Relaxed point defects in LaPdCu4 (Cmmm)

Each is one defect in a periodic cell, named by the atoms that it adds and removes. Nearby atoms may have rearranged, and its site needn't be the most stable one. Unless it was free, the lattice is the bulk crystal's, which may come from another functional.

One interstitial H atom (Cu8HLa2Pd2), relaxed in r2SCAN with the lattice free:
13
Lattice="4.9632 0 0 -12.4079 -4.7377 4.1018 12.408 -4.7377 -4.1018" pbc="T T T"
Pd 9.933 -4.719 -2.093
H 7.452 -3.586 -2.093
Cu 2.488 -7.708 -0.059
Cu 4.97 -6.394 -0.058
La 2.488 -4.71 -0.011
Cu 4.97 -2.97 -0.026
Cu 2.488 -1.656 -0.026
Cu -3.719 -7.093 2.009
Cu -1.231 -7.093 2.009
Pd -4.956 -4.688 2.009
Cu -3.705 -2.338 2.009
Cu -1.245 -2.338 2.009
La -7.438 -4.71 4.029
